Relaxed surfaces of Cs3SeS4 (P1)

Miller indices refer to the conventional cell with roughly a = 6.9 Å, b = 9.6 Å, c = 9.6 Å, alpha = 62.4°, beta = 77.7°, gamma = 80.0°. A slab's termination, or an adsorbate's site, needn't be the most stable one. Unless it was free, the lattice is the bulk crystal's, which may come from another functional.

A (01-1) slab (18 Cs, 24 S and 6 Se atoms), relaxed in r2SCAN+rVV10 with the first 16 atoms held:
48
Lattice="6.9365 0 0 3.2232 16.0217 0 0 0 30.8885" pbc="T T F"
Cs 4.892 7.985 13.164
Cs 6.5 1.361 13.74
S 6.642 5.003 13.841
S 2.849 0.916 14.484
S 8.061 14.301 14.713
Cs 4.578 13.412 14.788
S 5.487 4.369 15.417
Se 3.463 10.128 15.529
Se 5.859 10.225 15.588
S 7.315 15.913 15.734
Cs 8.136 7.21 16.241
S 4.611 6.009 16.275
S 6.667 3.465 16.815
S 6.269 15.226 17.356
Cs 3.057 2.955 17.706
Cs 8.015 12.116 17.725
Cs 9.791 15.768 8.352
Cs 4.772 9.6 8.793
S 5.028 13.133 8.882
S 8.108 8.839 9.434
Cs 6.869 5.31 9.843
S 3.426 6.423 9.905
S 3.841 12.491 10.433
Se 5.449 2.14 10.498
Se 0.918 2.039 10.56
S 2.435 7.99 10.781
S 2.995 14.083 11.402
Cs 6.457 15.213 11.408
S 5.009 11.518 11.806
S 8.319 7.233 12.378
Cs 3.134 4.079 12.669
Cs 8.337 10.973 12.687
Cs 6.515 0.045 18.188
Cs 4.476 9.37 18.758
S 4.595 13.023 18.804
S 7.807 8.888 19.417
S 2.734 6.2 19.602
Cs 6.203 5.419 19.661
S 3.432 12.376 20.371
Se 0.598 2.28 20.618
Se 5.144 2.125 20.744
S 2.064 7.802 20.698
S 9.245 13.959 21.006
Cs 5.871 15.273 21.164
S 4.614 11.737 21.906
S 7.891 7.198 22.292
Cs 7.971 10.835 22.372
Cs 2.815 4.195 22.478

A (101) slab (12 Cs, 16 S and 4 Se atoms), relaxed in r2SCAN+rVV10 with the first 11 atoms held:
32
Lattice="9.5981 0 0 3.2579 10.0899 0 0 0 27.2546" pbc="T T F"
S 8.763 6.41 11.655
Cs 4.464 6.336 11.791
S 10.449 5.32 12.015
S 0.529 0.309 12.512
Cs 7.272 2.953 12.916
S 7.617 6.496 13.357
Cs 10.589 8.536 13.898
Cs 2.318 3.197 14.352
Se 4.853 0.679 14.683
S 5.276 5.388 15.154
Cs 5.171 8.943 15.459
Cs 6.467 2.889 8.353
Se 3.543 4.372 8.888
Cs 10.857 7.049 8.949
S 4.112 9.205 9.38
Cs 10.313 2.608 9.859
S 7.698 5.519 10.131
S 7.488 0.295 10.444
Se 4.045 2.992 10.783
S 12.474 9.38 10.99
Cs 7.177 9.582 11.42
S 8.888 1.707 15.774
S 2.302 6.534 16.162
Se 8.529 9.328 16.537
S 3.981 5.543 16.783
Cs 8.331 5.782 16.98
S 9.953 2.643 17.307
Cs 5.464 2.54 17.631
S 1.954 1.465 17.724
S 4.931 6.626 18.195
Cs 11.997 9.376 18.421
S 8.745 2.792 18.935

A (021) slab (18 Cs, 24 S and 6 Se atoms), relaxed in r2SCAN+rVV10 with the first 16 atoms held:
48
Lattice="6.9365 0 0 -2.419 16.8977 0 0 0 30.0739" pbc="T T F"
Cs -0.166 2.27 12.906
Cs 4.538 11.732 13.177
S 4.143 15.366 13.194
S 3.044 8.577 14
Cs -0.475 7.206 14.257
S 1.013 11.198 14.254
S -1.55 15.989 14.686
Se 4.305 4.432 14.924
Se 1.909 4.334 14.982
S 1.889 9.671 15.299
S -0.804 14.33 15.63
Cs 3.338 1.24 15.764
S 6.759 0.201 16.054
Cs 2.649 13.98 16.45
S 3.069 10.481 16.753
Cs 2.902 6.779 17.168
Cs 4.536 10.348 8.391
S 4.128 6.724 8.625
Cs 4.827 3.163 8.843
S 1.068 16.778 9.281
Cs 4.55 15.387 9.524
S 1.374 2.469 9.6
S 5.617 7.273 9.897
Se -0.081 12.408 10.006
Se 2.316 12.565 10.069
S 2.317 0.932 10.576
S -0.509 5.635 10.819
Cs 1.294 9.348 11.089
S 4.755 8.429 11.39
Cs 2.925 5.34 11.77
S 3.458 1.776 12.054
Cs 0.848 14.827 12.357
Cs -0.546 11.059 17.694
Cs -0.193 3.493 17.924
S -0.751 7.073 17.877
S 5.081 0.345 18.674
Cs -0.818 15.99 18.886
S 3.249 3.077 18.988
S 0.389 7.835 19.396
Se 3.935 13.19 19.66
Se 1.535 13.236 19.793
S 4.116 1.56 20.042
S 1.232 6.253 20.373
Cs 2.765 10.043 20.498
S -0.77 8.915 20.679
Cs 4.712 5.624 20.998
S 5.566 2.272 21.289
Cs 2.874 15.647 21.822

A (001) slab (12 Cs, 16 S and 4 Se atoms), relaxed in r2SCAN+rVV10 with the first 14 atoms held:
32
Lattice="6.9365 0 0 1.6692 9.4519 0 0 0 33.1799" pbc="T T F"
Cs 5.288 6.45 13.357
S 1.763 7.49 13.96
Cs 5.476 1.387 14.35
S 2.15 0.485 14.839
Cs 2.044 4.172 15.566
S 2.639 8.433 15.552
S 5.465 4.393 16.621
S 3.794 7.064 16.559
S 6.511 2.955 17.639
Cs 7.211 7.232 17.944
S 5.268 1.426 18.163
Cs 1.983 0.656 18.561
S 7.257 3.789 19.356
Cs 3.774 4.584 19.759
S 3.214 0.227 8.331
S 6.062 8.349 9.274
Cs 5.199 2.913 9.558
S 4.989 6.67 9.825
Cs 1.631 6.208 10.265
S 6.761 9.143 11.074
Cs 1.658 0.342 11.418
Se 3 3.564 12.257
Se 7.542 3.63 12.34
Se 5.032 7.714 20.848
Se 2.628 7.76 20.897
Cs 5.735 1.268 21.684
S 2.309 2.16 22.266
Cs 7.545 5.271 22.638
S 4.183 4.69 23.233
S 3.157 3.056 23.95
Cs 3.939 8.542 24.064
S 4.424 1.751 24.844

A (110) slab (12 Cs, 16 S and 4 Se atoms), relaxed in r2SCAN+rVV10 with the first 7 atoms held:
32
Lattice="9.6262 0 0 -2.9783 10.4025 0 0 0 26.5723" pbc="T T F"
S 3.711 0.236 12.628
Cs 5.978 5.06 12.847
Cs 1.214 3.432 12.862
Cs -2.463 9.577 13.71
Se -0.358 6.723 13.781
Cs 2.945 7.868 13.879
S 7.692 2.099 14.156
Se 7.996 3.492 8.129
Cs 1.691 3.832 8.35
Cs 5.62 5.853 8.459
S 3.116 8.356 8.626
Se -1.251 4.455 10.296
Cs -0.117 7.894 10.282
S 1.421 0.851 10.356
Cs 7.093 1.096 10.427
S 3.481 7.919 10.56
S 3.42 0.987 10.746
S 3.976 2.963 10.762
S 3.111 5.913 10.889
S 5.474 8.216 11.024
Cs 4.379 1.351 15.71
S 3.076 4.641 15.71
Se 0.034 8.037 15.768
S 8.09 1.52 16.066
S 5.534 6.827 16.07
S 4.545 9.949 16.309
S 0.496 1.654 16.369
S 4.998 4.855 16.391
Cs -1.102 4.819 16.58
Cs 2.775 7.165 17.963
Cs -2.379 9.051 18.041
S 5.091 4.493 18.386

A (111) slab (24 Cs, 32 S and 8 Se atoms), relaxed in r2SCAN+rVV10 with the first 18 atoms held:
64
Lattice="10.6028 0 0 -1.6968 17.8058 0 0 0 28.091" pbc="T T F"
Cs 5.227 8.191 12.553
Cs -0.923 17.094 12.553
S 7.859 5.7 12.828
S 1.709 14.603 12.828
Se 0.93 2.767 13.176
Se 5.383 11.669 13.176
Cs 4.201 3.786 13.489
Cs 8.654 12.688 13.489
Cs 8.112 2.192 14.046
Cs 1.962 11.095 14.046
S 4.359 0.207 14.4
S 8.812 9.11 14.4
Cs 0.554 6.254 14.763
Cs 5.007 15.157 14.763
S 3.698 8.261 15.586
S 8.151 17.164 15.586
S 5.592 0.575 15.992
S -0.558 9.478 15.992
S 6.061 16.007 8.514
Cs 0.429 0.21 8.57
S 1.201 7.119 8.663
Cs 8.278 13.234 9.101
Cs 3.871 4.697 9.151
S 7.011 6.269 9.662
S 0.799 15.264 9.664
S 2.5 7.637 10.149
Cs 3.839 12.879 10.188
S 7.055 16.318 10.265
Cs 10.06 4.415 10.374
S 2.172 9.557 10.75
S 8.454 0.46 10.851
S 6.764 3.182 10.9
S 0.526 12.174 10.902
Cs 9.455 8.568 10.978
Cs 3.409 17.408 11.003
Se 2.106 2.141 11.164
S 6.562 5.184 11.316
Se 6.639 11.005 11.252
S 0.36 14.159 11.344
S 2.125 6.36 11.737
S 6.375 14.99 11.654
Cs 0.786 15.119 16.275
S 5.378 2.53 16.533
Cs 6.95 6.056 16.453
S -0.823 11.462 16.537
Cs 6.316 10.385 16.646
Cs 1.946 1.62 16.716
S 3.567 5.131 16.75
S 7.893 14.057 16.769
Se 9.764 3.858 17.07
Se 3.483 12.815 17.077
S 3.303 7.103 17.221
S 7.655 16.057 17.21
S 9.5 8.297 17.561
S 3.271 17.215 17.561
Cs 1.976 9.992 18.401
Cs 7.997 1.303 18.569
S 4.578 7.624 18.718
S 8.91 16.493 18.765
Se 8.633 4.572 19.065
Se 2.257 13.392 19.051
Cs 5.238 14.887 19.229
Cs 1.187 5.623 19.33
Cs -1.089 13.09 19.572

A (012) slab (18 Cs, 24 S and 6 Se atoms), relaxed in r2SCAN+rVV10 with the first 19 atoms held:
48
Lattice="6.9365 0 0 1.2943 16.9733 0 0 0 30.5294" pbc="T T F"
Cs 0.274 0.908 12.624
Cs 6.957 10.712 12.95
Cs 5.068 14.682 12.885
Cs 3.713 7.637 13.735
S 3.432 11.314 13.99
Cs 3.652 3.098 14.589
S 6.937 3.964 14.626
S 7.134 7.305 14.761
S 1.244 5.551 14.93
Se 6.349 16.904 15.305
Se 3.953 16.899 15.419
S 4.308 11.342 15.84
S 5.463 9.654 16.034
S 5.488 13.001 15.968
Cs 1.878 14.028 15.992
S 1.99 5.422 16.834
Cs 1.944 9.112 17.319
Cs 0.396 1.942 17.645
Cs 5.443 5.912 17.58
Cs 3.334 6.187 8.401
Cs 3.395 16.636 9.025
S 1.682 3.165 9.334
S 6.531 12.763 9.942
Cs 3.223 11.727 10.007
S 6.811 16.127 9.985
S 7.794 14.339 10.149
Se 4.687 8.572 10.514
Se 2.283 8.551 10.669
S 2.575 3.13 11.184
S 3.778 1.487 11.304
S 3.689 4.824 11.427
Cs 7.052 5.775 11.435
S 1.671 14.247 12.045
Cs 5.416 15.798 18.433
S 3.746 2.469 18.81
S 1.803 12.111 19.132
Cs 5.42 11.36 19.225
S 1.841 15.434 19.419
S 2.952 13.734 19.615
Se 4.355 8.185 20.182
Se 6.752 8.163 20.156
Cs 2.302 5.335 20.52
S 4.715 2.564 20.633
S 5.953 4.165 20.605
S 5.763 0.811 20.831
S 3.579 13.587 21.549
Cs 2.2 0.275 21.765
Cs 2.129 10.276 21.984

A (210) slab (24 Cs, 32 S and 8 Se atoms), relaxed in r2SCAN+rVV10 with the first 25 atoms held:
64
Lattice="9.6262 0 0 2.1967 17.7511 0 0 0 28.3678" pbc="T T F"
Cs 9.555 5.038 11.728
S 3.709 5.16 11.939
Cs 8.12 11.909 11.874
S 5.732 5.27 12.244
Cs 2.712 13.587 12.245
S 8.092 8.307 12.706
Cs 1.214 0.146 12.763
S 10.081 8.313 13.19
Cs 5.978 1.697 13.255
Cs 4.031 8.231 13.487
S 9.889 16.227 13.578
S 10.615 10.228 13.708
Se 5.214 11.559 13.682
Se 9.268 2.988 14.659
S 10.359 7.067 14.782
S 9.866 13.098 14.773
Cs 6.577 14.925 14.963
Cs 2.945 4.045 15.109
S 10.357 15.047 15.174
Cs 7.164 5.722 15.48
S 2.754 15.157 15.479
S 2.917 0.443 15.941
Cs 7.862 10.032 15.998
S 4.906 0.449 16.425
Cs 3 11.584 16.49
Se 7.544 0.838 8.259
Cs 1.251 1.739 8.319
S 8.896 12.487 8.337
Cs 5.009 3.425 8.628
S 8.09 10.591 8.648
Cs 5.269 12.94 8.681
S 8.281 4.325 8.764
S 10.693 12.741 9.353
S 3.518 16.186 9.569
Cs 6.483 7.841 9.72
Se 7.93 2.447 9.921
S 5.516 16.273 9.981
Cs 1.492 9.506 10.075
Cs 9.097 15.669 10.088
S 3.233 6.249 10.273
S 3.818 0.454 10.5
Se 4.797 10.815 11.44
S 3.188 3.196 11.599
S 5.879 15.051 11.59
Cs 8.401 0.253 16.708
S 5.517 2.411 16.798
S 4.788 8.407 16.829
Se 9.661 3.919 16.878
Se 6.314 12.948 17.747
S 4.598 5.329 18.02
S 7.339 17.02 18.086
Cs 1.555 7.425 18.164
Cs 9.661 13.824 18.416
S 5.205 7.267 18.463
S 9.898 2.52 18.577
S 9.882 10.459 18.601
S 7.233 7.3 18.731
Cs 4.073 15.393 18.742
Cs 3.416 1.983 19.312
Cs 7.185 4.003 19.681
S 1.926 10.504 19.84
S 2.799 12.372 19.921
Se 6.705 13.824 19.94
Cs 5.772 10.513 20.087

A (110) slab (12 Cs, 16 S and 4 Se atoms), relaxed in r2SCAN+rVV10 with the first 8 atoms held:
32
Lattice="9.6262 0 0 -2.9783 10.4025 0 0 0 27.4047" pbc="T T F"
Cs 7.01 0.94 11.884
S 3.711 0.236 13.476
Cs 1.214 3.432 13.71
Cs 5.978 5.06 13.695
Se -0.358 6.723 14.628
Cs -2.463 9.577 14.557
Cs 2.945 7.868 14.727
S 7.692 2.099 15.003
Cs 6.09 10.011 8.548
Se 8.023 2.872 8.968
S 3.242 7.979 9.006
Cs 1.676 3.868 9.203
Cs 5.557 5.209 9.296
Se 8.377 4.177 10.952
S 3.605 7.844 11.017
S 1.491 0.739 11.058
Cs -0.051 7.742 11.324
S 5.619 8.129 11.38
S 3.989 2.878 11.495
S 3.491 0.885 11.563
S 3.13 5.954 11.628
S 3.309 4.575 16.189
Se 0.039 8.177 16.482
S 5.528 6.928 16.813
Cs 4.433 1.314 16.855
S 8.211 1.504 16.903
S 5.21 4.899 16.921
S 0.63 1.618 17.066
S 4.642 9.965 17.099
Cs -0.802 4.878 17.559
S 5.388 4.263 18.819
Cs -2.424 8.909 18.962

A (-112) slab (18 Cs, 24 S and 6 Se atoms), relaxed in r2SCAN+rVV10 with the first 16 atoms held:
48
Lattice="12.3453 0 0 -1.0545 12.739 0 0 0 26.4104" pbc="T T F"
Se 9.602 1.167 11.705
S 1.574 4.708 11.736
Cs 10.729 8.811 12.077
S 1.143 2.759 12.16
S 3.531 5.105 12.22
Cs 6.566 11.334 12.8
Cs 6.429 2.912 12.865
S 0.371 5.9 12.887
Se 9.919 12.439 13.016
S 8.893 5.64 13.449
Cs 3.053 8.394 13.391
Cs 1.338 12.685 13.785
S 5.705 6.138 14.254
S 7.91 8.655 14.399
Cs 10.873 2.88 14.538
S 7.635 6.658 14.706
S 11.141 10.354 7.221
Se 6.746 3.822 7.508
S 9.721 9.161 8.038
Cs 1.505 8.562 8.186
Cs 7.591 0.221 8.62
S 10.631 7.499 8.904
Cs 3.825 3.113 9.258
Cs 6.987 6.976 9.509
S 8.783 10.198 9.555
S 4.481 9.967 9.697
Se 7.2 3.484 9.812
Cs 11.248 12.733 9.779
Cs 10.544 4.376 10.369
S 4.827 0.221 10.941
S 1.431 10.554 10.963
S 3.441 10.955 11.138
Se 0.402 9.604 15.453
S 7.853 0.778 15.621
Cs 2.553 4.376 15.557
S 4.15 11.514 15.651
S 5.804 0.737 15.771
Cs 11.037 6.709 16.074
Cs 9.703 11.399 16.287
S 0.852 1.311 16.471
Se 1.824 8.195 16.777
Cs 5.36 8.551 16.855
S 5.187 1.492 17.558
S 11.502 3.773 17.91
Cs 1.652 11.619 18.119
S 0.251 2.069 18.292
Cs 8.432 2.297 18.626
S 11.431 0.644 19.169

A (1-10) slab (18 Cs, 24 S and 6 Se atoms), relaxed in r2SCAN+rVV10 with the first 16 atoms held:
48
Lattice="9.6262 0 0 3.702 11.3269 0 0 0 30.5924" pbc="T T F"
Cs 4.218 0.548 13.259
Cs 8.207 7.205 13.733
S 5.146 4.257 14.044
S 7.413 1.839 14.052
S 5.447 9.457 14.145
S 7.135 3.846 14.298
Cs 10.712 3.548 14.381
Se 11.497 6.667 15.563
Cs 11.784 10.236 15.808
S 5.938 10.118 16.021
S 1.768 0.767 16.209
S 7.669 4.389 16.206
S 7.961 9.914 16.273
Cs 5.174 6.827 16.7
Cs 4.916 2.326 17.219
Se 2.268 5.098 17.333
Cs 2.669 5.327 8.322
Cs 2.92 0.258 8.887
S 9.946 2.702 8.946
S 5.876 6.225 8.954
S 3.494 8.647 9.002
S 5.487 8.233 9.115
Cs 9.102 7.962 9.235
Se 9.897 11.135 10.337
S 10.544 3.3 10.806
Cs 6.784 3.407 10.873
S 2.962 3.085 10.983
S 6.129 8.84 10.98
S 10.087 5.283 11.107
Cs 13.177 11.292 11.613
Se 10.273 9.539 12.088
Cs 3.477 6.885 12.343
Cs 9.315 7.335 18.314
S 2.886 8.668 18.918
Cs 9.794 2.713 19.098
S 10.203 11.042 19.061
S 6.978 4.846 19.223
S 12.196 10.644 19.359
Cs 6.145 10.519 19.564
Se 3.521 2.367 20.401
Cs 3.551 5.855 20.876
S 6.752 7.584 21.046
S 7.405 5.66 21.08
S 12.697 11.001 21.291
S 9.425 5.59 21.373
Cs 6.688 2.304 21.781
Cs 9.59 9.322 22.141
Se 3.588 0.93 22.306

A (-111) slab (18 Cs, 24 S and 6 Se atoms), relaxed in r2SCAN+rVV10 with the first 18 atoms held:
48
Lattice="9.9545 0 0 4.6889 11.8916 0 0 0 30.2394" pbc="T T F"
Cs 5.265 11.394 12.711
Cs 4.949 6.77 12.859
Cs 5.536 0.367 13.479
Se 12.498 9.211 13.55
Cs 9.349 7.874 13.734
Cs 1.993 3.777 14.561
S 5.855 3.761 14.59
S 8.559 1.878 15.036
Se 12.529 7.506 15.237
S 7.651 10.608 15.324
S 6.294 9.094 15.491
S 8.727 5.13 15.638
S 7.519 3.491 15.755
S 2.081 0.447 15.971
S 9.273 10.22 16.523
Cs 13.298 10.619 16.706
Cs 5.526 6.272 17.38
Cs 5.211 1.647 17.529
Cs 0.524 0.004 8.5
Se 7.771 2.156 8.68
Cs 5.79 5.19 8.865
Cs 4.538 1.163 9.133
S 5.388 8.57 9.593
Cs 11.494 8.803 10.191
S 8.279 7.031 10.321
Se 7.66 0.489 10.408
S 8.077 10.32 10.508
S 2.762 3.864 10.569
S 7.049 8.585 10.804
S 1.574 2.238 10.899
S 11.783 5.516 11.284
S 4.468 3.55 11.697
Cs 8.447 3.706 11.973
Se 2.881 4.136 18.287
Cs 9.806 2.559 18.421
Cs 10.462 7.093 18.416
S 10.905 10.507 19.323
S 6.836 3.915 19.447
Cs 7.019 10.413 19.382
S 3.641 8.531 19.473
Se 2.945 2.46 20.01
S 7.394 7.051 20.265
S 13.826 11.709 20.341
S 12.613 10.07 20.414
S 7.994 5.126 20.673
Cs 4.292 5.553 21.343
Cs 6.278 1.445 21.74
S 7.536 4.663 22.577

A (-121) slab (18 Cs, 24 S and 6 Se atoms), relaxed in r2SCAN+rVV10 with the first 18 atoms held:
48
Lattice="11.9166 0 0 0.8289 12.9788 0 0 0 27.114" pbc="T T F"
Se 11.473 6.621 11.776
S 10.162 11.467 11.764
S 1.543 2.687 12.222
S 8.117 1.388 12.845
Cs 5.216 9.432 12.884
S 9.38 12.44 13.389
S 7.865 6.906 13.598
Cs 2.518 5.942 13.661
Cs 0 -0.001 13.899
Cs 4.359 1.263 13.926
Cs 10.086 4.17 13.898
S 7.647 11.539 13.976
Se 2.007 9.689 14.059
S 6.045 6.185 14.172
Cs 10.443 9.015 14.611
S 6.271 4.228 14.726
S 1.235 3.044 15.338
Se 3.376 11.177 15.35
S 3.856 9.134 8.204
S 6.214 6.796 8.359
Cs 5.75 11.907 9.19
Cs 1.709 4.998 9.302
S 5.126 8.119 9.416
S 9.187 11.745 10.012
S 4.062 2.181 10.104
Cs 10.577 1.491 10.246
Se 10.234 5.098 10.395
Cs 8.672 8.241 10.358
S 2.153 1.641 10.564
Cs 1.33 9.53 10.555
S 3.981 7.065 10.793
Cs 6.546 4.507 11.034
S 2.915 12.628 11.062
S 5.361 7.227 15.799
S 12.022 6.02 16.313
S 11.145 11.792 16.637
S 0.427 4.085 16.927
Se 4.432 0.732 17.028
Cs 7.853 1.098 17.149
Cs 8.541 6.099 17.189
S 10.567 3.209 17.402
Cs 6.534 10.525 17.422
Cs 3.983 4.084 17.544
Cs 1.274 9.184 17.537
S 9.652 9.051 17.969
Cs 1.183 0.533 18.091
S 10.249 11.003 18.342
Se 4.828 1.049 19.339

A (10-1) slab (18 Cs, 24 S and 6 Se atoms), relaxed in r2SCAN+rVV10 with the first 19 atoms held:
48
Lattice="9.5981 0 0 -3.9276 11.7039 0 0 0 31.2205" pbc="T T F"
Cs -2.267 7.277 12.802
Cs 2.807 0.349 13.11
Cs 7.452 1.804 13.19
S 5.505 4.62 14.381
Cs 1.206 4.737 14.483
S 4.359 6.299 14.673
S 4.424 2.989 14.982
S -0.938 9.141 15.312
S 7.192 4.731 15.524
S 1.735 11.075 15.6
Se 0.389 1.57 15.719
Cs 5.118 9.611 16.115
S 2.018 7.807 16.15
S 0.784 9.429 16.366
Se 0.755 3.139 17.496
Cs 2.867 0.311 17.723
Cs 7.047 1.924 17.671
Cs 4.014 5.087 18.031
Cs -0.939 6.542 18.11
Cs -1.89 7.314 8.698
Cs 9.226 0.161 9.552
S 0.243 11.627 9.586
S 2.873 1.501 9.724
S -0.781 9.996 10.322
S 7.442 4.275 10.401
Se 4.904 8.582 10.797
S 5.724 0.307 10.863
S 0.549 6.21 10.883
Cs 3.88 4.619 11.035
S 0.767 2.975 11.338
S -0.494 4.574 11.539
Cs 1.912 8.974 12.54
Se 5.28 10.096 12.626
S -2.973 9.42 19.362
Cs 2.427 9.286 19.46
S 5.662 7.677 19.887
S 5.472 11.001 19.871
S -1.19 9.47 20.385
S 6.808 4.161 20.529
S 4.042 2.352 20.677
Cs 0.465 2.611 20.875
Se 1.319 6.194 20.933
S 7.01 0.922 21.273
S 5.898 2.616 21.53
Cs 4.201 5.561 22.456
Cs -1.658 6.871 22.459
Se 1.636 7.821 22.672
Cs 0.38 11.174 22.767

A (100) slab (12 Cs, 16 S and 4 Se atoms), relaxed in r2SCAN+rVV10 with the first 14 atoms held:
32
Lattice="9.5981 0 0 4.4642 8.5284 0 0 0 28.324" pbc="T T F"
S 5.505 0.993 11.692
Cs 1.206 1.03 11.843
Cs 7.331 4.074 11.935
S 7.192 0.425 12.689
Cs 11.511 5.422 12.823
S 4.359 2.196 12.899
Se 5.219 6.515 13.382
Cs 8.478 7.797 14.942
S 2.018 2.576 14.976
S 8.661 4.149 15.061
Cs 8.659 0.411 15.846
Cs 5.118 4.069 15.988
S 10.382 3.775 16.088
S 11.333 5.562 16.412
S 0.856 1.503 8.17
S 7.46 3.044 8.197
Cs 7.33 6.571 8.48
S 9.229 2.769 9.204
Cs 11.968 8.063 9.251
Cs 3.874 3.109 9.453
S 10.155 4.593 9.457
Se 4.845 6.262 11.011
S 8.89 7.843 11.193
Se 6.014 7.163 17.525
S 5.691 0.32 17.85
S 6.721 2.071 18.257
Cs 2.522 1.852 18.654
Cs 8.565 5.175 18.892
S 8.458 1.585 19.215
S 5.618 3.301 19.424
Cs 12.574 6.75 19.602
Se 6.24 7.367 19.894

A (011) slab (12 Cs, 16 S and 4 Se atoms), relaxed in r2SCAN+rVV10 with the first 14 atoms held:
32
Lattice="6.9365 0 0 -0.3749 9.9474 0 0 0 31.8965" pbc="T T F"
S 1.615 6.618 12.882
S 3.432 3.208 13.155
Cs 5.068 6.698 13.771
S 5.463 0.78 14.174
S 4.308 2.359 14.799
Cs 1.569 9.642 15.051
S 5.488 3.762 15.696
Cs 1.878 4.655 16.201
Se 6.349 7.515 16.953
Se 3.953 7.457 17.051
Cs 5.321 0.698 17.816
S 1.67 1.444 18.258
Cs 5.382 5.103 19.206
S 2.913 2.7 19.275
Cs -0.362 9.676 8.279
Se 2.392 2.066 8.923
Se 4.772 2.346 8.956
Cs 3.163 5.245 9.827
S 6.514 6.393 10.238
Cs 3.715 0.067 11.337
S 0.851 7.619 11.256
Cs 0.019 3.11 11.845
S -0.17 9.259 11.948
Cs 1.738 8.142 19.857
S 1.821 4.269 20.037
S 3.689 1.663 20.853
S 5.289 8.314 21.281
Cs 0.211 1.618 21.842
S -0.083 5.596 22.315
S 6.273 7.495 22.894
Cs 3.25 5.777 23.052
S 1.018 8.568 23.284

A (10-1) slab (18 Cs, 24 S and 6 Se atoms), relaxed in r2SCAN+rVV10 with the first 21 atoms held:
48
Lattice="9.5981 0 0 -3.9276 11.7039 0 0 0 30.8332" pbc="T T F"
Se 5.219 10.105 12.575
Cs -2.267 7.277 12.802
Cs 1.913 8.89 12.75
Cs 2.807 0.349 13.11
Cs 7.452 1.804 13.19
S 5.505 4.62 14.381
Cs 1.206 4.737 14.483
S 4.359 6.299 14.673
S 4.424 2.989 14.982
S -0.938 9.141 15.312
S 7.192 4.731 15.524
S 1.735 11.075 15.6
Se 0.389 1.57 15.719
Cs 5.118 9.611 16.115
S 2.018 7.807 16.15
S 0.784 9.429 16.366
Se 0.755 3.139 17.496
Cs 2.867 0.311 17.723
Cs 7.047 1.924 17.671
Cs 4.014 5.087 18.031
Cs -0.939 6.542 18.11
Cs -2.18 7.281 8.674
Cs 2.079 8.804 8.707
S 4.256 0.064 9.314
Cs -0.09 0.321 9.609
S 3.15 1.723 9.686
S -0.859 10.15 9.87
S 7.518 4.249 10.23
S 5.907 0.003 10.526
S 0.55 6.351 10.501
Se 4.889 8.648 10.688
S 0.886 3.161 11.233
S -0.419 4.707 11.322
Cs 3.986 4.778 11.329
S -2.948 9.351 19.154
S 5.404 10.947 19.414
S 5.649 7.646 19.723
Cs 2.332 9.27 19.927
S 4.203 2.338 20.16
S -1.284 9.593 20.291
S 7 4.09 20.446
Se 1.387 5.894 20.697
S 7.082 0.818 20.969
Cs 0.608 2.317 21.04
S 5.956 2.476 21.229
Cs 4.251 5.15 22.418
Cs -1.635 6.925 22.369
Se 1.688 7.257 22.653

A (1-10) slab (18 Cs, 24 S and 6 Se atoms), relaxed in r2SCAN+rVV10 with the first 19 atoms held:
48
Lattice="9.6262 0 0 3.702 11.3269 0 0 0 31.1142" pbc="T T F"
Cs 9.393 7.375 12.785
Cs 9.68 2.705 13.259
S 2.962 8.667 13.578
S 10.321 11.085 13.57
S 6.92 4.957 13.671
S 12.31 10.673 13.824
Cs 6.26 10.376 13.907
Se 3.344 2.168 15.089
Cs 3.631 5.736 15.334
S 7.411 5.619 15.547
S 6.943 7.595 15.736
S 12.844 11.216 15.732
S 9.434 5.414 15.799
Cs 6.647 2.328 16.227
Cs 10.091 9.154 16.745
Se 3.741 0.598 16.859
Cs 1.239 2.876 17.855
Cs 5.229 9.533 18.329
S 4.435 4.167 18.647
S 5.476 4.552 8.422
Cs 8.155 7.263 8.386
S 5.497 9.622 8.62
Cs 1.307 3.356 8.748
S 7.532 1.91 8.754
S 7.355 3.924 8.858
Se 11.431 6.573 10.053
Cs 11.915 10.233 10.219
S 6.026 10.127 10.493
S 8.061 9.961 10.743
S 7.759 4.513 10.816
S 1.778 0.737 10.903
Cs 5.126 6.842 11.054
Cs 4.986 2.279 11.301
Se 2.279 5.063 11.854
S 2.196 6.588 18.7
S 8.494 0.419 18.931
Cs 7.742 5.823 19.001
S 4.169 6.152 19.02
Cs 5.187 1.222 20.13
Se 8.509 9.008 20.278
S 8.99 1.045 20.835
S 1.427 0.883 21.011
S 8.393 2.969 21.043
S 4.661 6.546 20.988
Cs 11.807 9.056 21.193
Cs 1.785 4.561 21.555
Se 8.945 7.373 21.986
Cs 6.153 9.139 22.712

A (211) slab (24 Cs, 32 S and 8 Se atoms), relaxed in r2SCAN+rVV10 with the first 27 atoms held:
64
Lattice="9.9545 0 0 0.2071 16.3414 0 0 0 31.208" pbc="T T F"
Se 8.102 5.148 12.824
S 8.042 11.012 13.135
S 8.435 15.672 13.608
Se 3.327 13.433 13.892
S 9.082 9.566 14.147
Cs 3.92 0.521 14.31
S 9.85 0.16 14.558
Cs 6.058 7.453 14.64
Cs 1.098 6.349 14.986
S 7.078 15.036 14.992
S 4.299 4.268 15.068
Cs 0.178 12.902 15.133
Cs 5.733 11.583 15.629
Cs 7.519 2.648 15.673
S 1.427 2.665 15.701
S 2.603 9.63 15.855
Se 3.359 14.001 16.222
S 3.091 3.524 16.533
S 3.484 8.184 17.006
Se 8.332 5.945 17.29
S 4.131 2.077 17.545
Cs 9.131 9.375 17.708
S 5.106 9.013 17.956
Cs 1.315 16.306 18.038
S 2.127 7.548 18.39
Cs 6.31 15.202 18.384
Cs 5.182 5.413 18.531
S 3.866 2.676 8.204
Cs 1.087 4.915 8.421
S 1.013 1.143 9.023
Cs 7.027 1.492 9.109
S 2.058 8.403 9.186
S 2.768 1.925 9.724
S 3.088 6.999 10.232
Se 8.103 4.531 10.513
S 3.868 0.476 10.705
Cs 8.636 8.028 10.763
S 4.703 7.817 11.182
Cs 1.134 14.894 11.399
Cs 4.824 4.239 11.573
S 1.769 6.244 11.646
S 9.205 11.744 11.61
Cs 6.115 13.767 11.707
Cs 0.578 2.779 12.264
S 6.346 10.196 12.346
Cs 2.346 9.995 12.357
S 7.348 0.771 12.461
S 9.563 13.114 18.475
Cs 2.712 11.458 18.992
Cs 0.639 4.09 19.077
S 6.659 11.607 19.148
S 7.571 2.083 19.226
Se 8.317 6.54 19.594
S 8.343 12.473 19.964
S 8.527 0.663 20.354
Se 3.567 14.575 20.642
Cs 4.265 1.628 21.15
S 9.307 11.041 21.062
S 0.233 1.433 21.247
Cs 6.522 8.882 21.167
S 7.225 0.033 21.804
Cs 0.436 14.387 22.173
Cs 6.193 13.221 22.458
Se 3.605 15.222 22.956
